Relaxed structures from a DFT study of the aqueous cleavage of the B-O bond of BF2-OSi(OH)3 (a cluster model of borosilicate glass) by HF2⁻; 3 further explicit waters

They can include metastable forms and fragments. Learned potentials proposed many of the starting structures.

The products' complex (1 B, 4 F, 10 H, 7 O and 1 Si atoms, charge -1, singlet), relaxed in B3LYP-D4 in a continuum of water:
23
pbc="F F F"
O -0.458 -0.351 -2.239
Si 0.516 0.934 -1.988
O 0.569 1.777 -3.398
O 0.01 1.83 -0.722
O 2.087 0.546 -1.739
B 2.161 -0.628 1.787
F 2.811 0.292 0.927
F 3.006 -0.955 2.85
F 0.977 -0.033 2.283
F 1.836 -1.79 1.054
O -0.662 -2.133 -0.256
O -2.447 1.484 0.288
O -1.711 -0.651 1.847
H -0.564 -1.016 -1.503
H -0.269 1.979 -3.839
H -0.92 1.714 -0.385
H 2.374 0.425 -0.814
H 0.243 -2.157 0.106
H -1.178 -1.704 0.463
H -3.07 1.169 -0.384
H -2.293 0.708 0.879
H -0.813 -0.449 2.175
H -2.205 -0.99 2.609

An intermediate (1 B, 4 F, 10 H, 7 O and 1 Si atoms, charge -1, singlet), relaxed in B3LYP-D4 in a continuum of water:
23
pbc="F F F"
O -1.692 1.444 1.118
Si -1.201 -0.093 1.343
O -1.719 -0.5 2.843
O -1.903 -1.125 0.279
O 0.428 -0.159 1.229
B 1.318 -1.279 1.418
F 0.911 -2.083 2.514
F 2.632 -0.822 1.634
F 1.331 -2.127 0.254
F -1.28 -0.524 -2.313
O 1.476 1.538 -0.705
O -1.165 2.173 -1.451
O 1.058 -0.725 -2.077
H -1.582 1.8 0.197
H -1.245 -1.219 3.288
H -1.732 -0.975 -0.676
H 1.223 1.061 0.12
H 1.338 0.157 -1.705
H 2.333 1.954 -0.533
H -0.194 2.157 -1.317
H -1.345 1.326 -1.905
H 1.196 -1.345 -1.326
H -0.186 -0.634 -2.231

An intermediate (1 B, 4 F, 10 H, 7 O and 1 Si atoms, charge -1, singlet), relaxed in B3LYP-D4 in a continuum of water:
23
pbc="F F F"
O 0.182 -2.422 0.597
Si 1.139 -1.216 1.137
O 2.352 -2.025 1.889
O 0.416 -0.262 2.257
O 1.67 -0.336 -0.115
B 1.765 1.017 -0.545
F 2.244 1.89 0.453
F 2.565 1.111 -1.698
F -1.827 -1.645 -0.918
F -3.147 -0.194 0.298
O 0.395 1.576 -0.953
O -1.279 1.549 1.062
O -0.805 0.072 -2.636
H -0.575 -2.169 0.01
H 3.018 -1.504 2.361
H -0.197 0.439 1.936
H -2.555 -0.875 -0.259
H -0.255 1.652 -0.184
H -0.067 0.989 -1.663
H -1.62 2.366 1.458
H -2.062 1 0.814
H -0.185 -0.365 -3.24
H -1.172 -0.648 -2.06
